Relaxed structures: AgNbO3/CaSn0.5Ge0.5O3 on CaSn0.5Ge0.5O3(001)

Each layer is strained to the substrate's lattice, and an alloy is one ordered cell. In a superlattice, the layers' middles were held while the interfaces relaxed.

Bulk AgNbO3, strained in its (001) plane, started from a⁻a⁻c⁺ tilts (AgNbO3), relaxed in r2SCAN:
{"group": "Pnma", "cell": {"a": 5.432, "b": 7.983, "c": 5.432}, "sites": [["Ag", "4c", 0.0097, 0.75, 0.5005], ["Nb", "4a", 0, 0, 0], ["O", "4c", 0.0106, 0.25, 0.0397], ["O", "8d", 0.1969, 0.0204, 0.6965]]}

Bulk AgNbO3, strained in its (001) plane, started from a⁻a⁻c⁻ tilts (AgNbO3), relaxed in r2SCAN:
{"group": "C2/c", "cell": {"a": 9.577, "b": 5.432, "c": 5.432, "beta": 123.48}, "sites": [["Ag", "4e", 0, 0.2453, 0.25], ["Nb", "4c", 0.25, 0.25, 0], ["O", "4e", 0, 0.2098, 0.75], ["O", "8f", 0.2298, 0.4479, 0.2823]]}

Bulk CaSn0.5Ge0.5O3, strained in its (001) plane, started from a⁻a⁻c⁺ tilts (CaSn0.5Ge0.5O3), relaxed in r2SCAN:
{"group": "P2_1/c", "cell": {"a": 5.432, "b": 5.432, "c": 9.389, "beta": 125.1}, "sites": [["Ca", "4e", 0.2607, 0.0435, 0.7513], ["Ge", "2d", 0.5, 0, 0.5], ["O", "4e", 0.1745, 0.0233, 0.2602], ["O", "4e", 0.2612, 0.6979, 0.0445], ["O", "4e", 0.3507, 0.2161, 0.0453], ["Sn", "2a", 0, 0, 0]]}

Bulk CaSn0.5Ge0.5O3, strained in its (001) plane, started from a⁻a⁻c⁻ tilts (CaSn0.5Ge0.5O3), relaxed in r2SCAN:
{"group": "P-1", "cell": {"a": 5.417, "b": 5.432, "c": 5.432, "alpha": 90.0, "beta": 119.56, "gamma": 119.86}, "sites": [["Ca", "2i", 0.4875, 0.2501, 0.7343], ["Ge", "1g", 0, 0.5, 0.5], ["O", "2i", 0.0136, 0.7988, 0.3186], ["O", "2i", 0.0872, 0.7357, 0.8307], ["O", "2i", 0.481, 0.6869, 0.6944], ["Sn", "1a", 0, 0, 0]]}

A superlattice of the two layers (11 Ag, 13 Ca, 7 Ge, 11 Nb, 72 O and 6 Sn atoms), relaxed in r2SCAN:
120
Lattice="5.432 0 0 0 5.432 0 -0.106 0 46.9187" pbc="T T T"
Ge 2.715 2.742 0.046
Nb 5.411 0.033 0.104
O 3.855 1.194 0.213
O 4.238 3.855 0.203
Ag 0.028 2.701 1.93
O 2.444 2.775 1.935
Ag 2.737 5.357 1.94
O 0.296 0.067 2.007
O 3.786 1.07 3.79
O 4.337 3.823 3.778
Nb 2.801 2.704 3.892
Nb 0.09 0.035 4.053
O 1.054 1.666 4.158
O 1.624 4.347 4.17
Ag 2.73 0.047 5.977
O 2.935 2.657 5.971
Ag -0.004 2.787 5.979
O 5.194 5.372 5.99
O 1.067 1.646 7.82
O 1.649 4.362 7.82
Nb 0 0 7.983
Nb 2.716 2.716 7.983
O 3.783 1.07 8.146
O 4.365 3.786 8.146
O 0.215 0.057 9.979
Ag 0.003 2.663 9.979
O 2.501 2.773 9.979
Ag 2.713 5.379 9.979
O 3.783 1.07 11.812
O 4.365 3.786 11.812
Nb 0 0 11.975
Nb 2.716 2.716 11.975
O 1.067 1.646 12.137
O 1.649 4.362 12.137
Ag 2.719 0.053 13.97
O 2.931 2.659 13.97
Ag -0.003 2.769 13.97
O 5.217 5.375 13.97
O 1.059 1.66 15.771
O 1.667 4.383 15.8
Nb 0.021 5.351 15.941
Nb 2.688 2.637 15.99
O 3.814 1.102 16.144
O 4.35 3.817 16.154
O 0.263 0.11 17.957
Ag 0.027 2.635 17.952
O 2.453 2.77 17.967
Ag 2.723 5.372 17.95
O 4.402 3.771 19.67
O 3.756 1.037 19.807
Nb -0.018 0.09 19.92
Nb 2.77 2.83 19.996
O 1.174 1.555 20.242
O 1.668 4.359 20.223
O 3.079 2.684 21.924
O 5.037 5.303 21.854
Ca 2.693 0.274 22.009
Ag 0.02 2.819 22.017
O 1.245 1.596 23.529
O 1.737 4.308 23.597
Ge 2.714 2.731 23.889
Sn 0.017 5.384 23.864
O 3.797 1.184 24.143
O 4.216 3.813 24.282
O 2.236 2.806 25.724
Ca 5.366 2.462 25.803
Ca 2.757 5.209 25.765
O 0.444 0.122 25.869
O 3.877 1.072 27.369
O 4.36 3.879 27.374
Sn 2.695 2.714 27.717
Ge -0.022 5.425 27.713
O 1.036 1.534 28.065
O 1.516 4.353 28.055
Ca 2.632 0.233 29.642
Ca 0.02 2.949 29.62
O 4.934 5.303 29.557
O 3.151 2.586 29.716
O 1.138 1.641 31.214
O 1.62 4.258 31.208
Sn -0.041 0 31.555
Ge 2.675 2.716 31.555
O 3.73 1.174 31.903
O 4.213 3.791 31.897
O 2.201 2.843 33.397
Ca 5.332 2.48 33.486
Ca 2.718 5.196 33.466
O 0.417 0.127 33.554
O 4.32 3.89 35.049
O 3.838 1.075 35.055
Ge -0.057 0 35.396
Sn 2.659 2.716 35.396
O 0.998 1.542 35.744
O 1.48 4.357 35.738
O 4.901 5.305 37.238
Ca 2.6 0.236 37.327
Ca -0.014 2.952 37.307
O 3.116 2.589 37.395
O 1.103 1.644 38.908
O 1.589 4.261 38.903
Sn -0.076 0.002 39.247
Ge 2.642 2.718 39.246
O 3.695 1.176 39.6
O 4.178 3.792 39.596
O 2.172 2.844 41.101
Ca 5.294 2.484 41.199
Ca 2.681 5.199 41.172
O 0.37 0.124 41.258
O 3.792 1.062 42.79
O 4.29 3.884 42.798
Ge -0.086 0.001 43.115
Sn 2.613 2.711 43.105
O 0.948 1.555 43.445
O 1.45 4.367 43.447
O 4.951 5.353 44.992
Ca 2.587 0.193 45.068
O 3.035 2.61 45.104
Ca -0.066 2.934 45.052
O 1.14 1.522 46.637
O 1.435 4.179 46.625
